Relaxed point defects in SnAs2O7 (P21/c)

Each is one defect in a periodic cell, named by the atoms that it adds and removes. Nearby atoms may have rearranged, and its site needn't be the most stable one. Unless it was free, the lattice is the bulk crystal's, which may come from another functional.

One O vacancy (As24O83Sn12), relaxed in r2SCAN:
119
Lattice="-5.3319 0 -8.2974 -10.6638 -13.094 -16.5948 -20.8208 0 -8.3027" pbc="T T T"
O -33.617 -12.699 -31.133
O -33.375 -11.577 -28.486
As -27.991 -12.888 -27.449
As -22.842 -12.897 -27.404
O -31.602 -9.797 -26.341
Sn -30.011 -8.61 -26.166
O -27.25 -12.319 -25.987
O -22.124 -12.313 -25.943
O -28.962 -10.251 -25.459
As -27.342 -10.659 -25.417
O -30.692 -8.112 -24.273
O -26.627 -10.746 -23.917
O -21.487 -10.712 -23.917
O -23.128 -12.699 -22.81
O -17.96 -12.671 -22.804
O -28.87 -9.853 -22.375
O -18.558 -9.853 -22.353
O -23.73 -9.86 -22.337
Sn -27.286 -11.085 -22.016
Sn -22.137 -11.074 -22.026
Sn -17.016 -11.082 -21.943
O -15.269 -12.052 -21.848
O -24.605 -7.334 -21.834
O -25.586 -12.133 -21.666
O -20.419 -12.109 -21.67
O -26.303 -9.416 -21.328
O -21.131 -9.408 -21.341
As -24.687 -8.995 -21.274
As -19.522 -8.973 -21.285
O -22.846 -11.568 -20.167
As -27.781 -4.093 -20.223
O -17.704 -11.559 -20.109
O -23.997 -8.924 -19.765
O -18.813 -8.91 -19.783
O -13.69 -8.944 -19.795
O -27.85 -5.753 -19.665
O -22.723 -5.762 -19.651
As -12.324 -12.832 -19.086
O -20.517 -6.974 -18.677
O -15.312 -6.983 -18.653
O -25.651 -6.955 -18.636
O -21.069 -9.784 -18.188
O -15.937 -9.771 -18.201
As -21.999 -6.366 -18.191
As -16.785 -6.35 -18.187
As -27.135 -6.333 -18.19
Sn -19.48 -8.562 -17.881
Sn -14.288 -8.611 -17.871
O -11.616 -12.299 -17.624
O -25.823 -2.385 -17.584
O -22.984 -7.525 -17.516
O -17.799 -7.49 -17.518
O -12.648 -7.471 -17.505
O -18.487 -10.222 -17.174
O -13.319 -10.24 -17.221
O -21.783 -5.054 -17.171
O -16.593 -5.036 -17.163
As -16.867 -10.635 -17.121
As -11.691 -10.644 -16.841
As -25.113 -2.464 -16.086
As -19.956 -2.452 -16.066
O -20.207 -8.066 -16.023
O -15.042 -8.065 -16.019
O -23.497 -2.886 -16.026
O -18.34 -2.878 -16.022
O -24.201 -5.603 -15.688
O -19.03 -5.592 -15.678
O -13.876 -5.569 -15.674
O -25.172 -0.791 -15.554
Sn -22.506 -4.543 -15.318
Sn -17.339 -4.531 -15.313
As -20.009 -6.756 -15
As -9.691 -6.762 -14.997
As -14.849 -6.746 -15.013
O -20.912 -3.32 -15.008
O -15.753 -3.295 -15
O -21.493 -6.147 -14.522
O -16.328 -6.139 -14.521
O -11.176 -6.149 -14.536
As -24.445 -0.206 -14.096
As -19.286 -0.21 -14.049
O -14.098 -7.321 -13.549
O -8.955 -7.321 -13.524
O -23.163 -4.178 -13.427
O -17.994 -4.185 -13.42
O -12.811 -4.174 -13.413
O -10.644 -9.407 -13.162
As -9.012 -8.995 -13.015
O -19.103 -1.526 -13.032
O -13.921 -1.505 -13.019
As -17.3 -4.1 -11.911
As -12.102 -4.09 -11.91
O -20.836 -3.658 -11.889
O -15.678 -3.684 -11.866
O -10.494 -3.643 -11.857
O -16.342 -0.945 -11.552
O -21.524 -0.917 -11.512
O -12.171 -5.752 -11.357
Sn -19.852 -1.996 -11.177
Sn -14.677 -2.033 -11.168
Sn -9.486 -1.984 -11.156
O -18.247 -3.214 -10.861
O -13.066 -3.222 -10.855
O -7.908 -3.218 -10.858
O -18.809 -0.404 -10.384
O -13.662 -0.421 -10.367
O -15.332 -2.37 -9.273
O -10.165 -2.342 -9.268
O -6.123 -5.01 -8.876
As -9.459 -2.44 -7.766
O -7.844 -2.862 -7.71
O -14.689 -0.787 -7.217
O -9.516 -0.769 -7.211
Sn -6.844 -4.525 -7.017
O -5.247 -3.311 -6.706
As -8.797 -0.199 -5.745
O -3.491 -1.493 -4.743
O -5.839 -0.904 -3.246
O -3.163 -0.376 -2.084
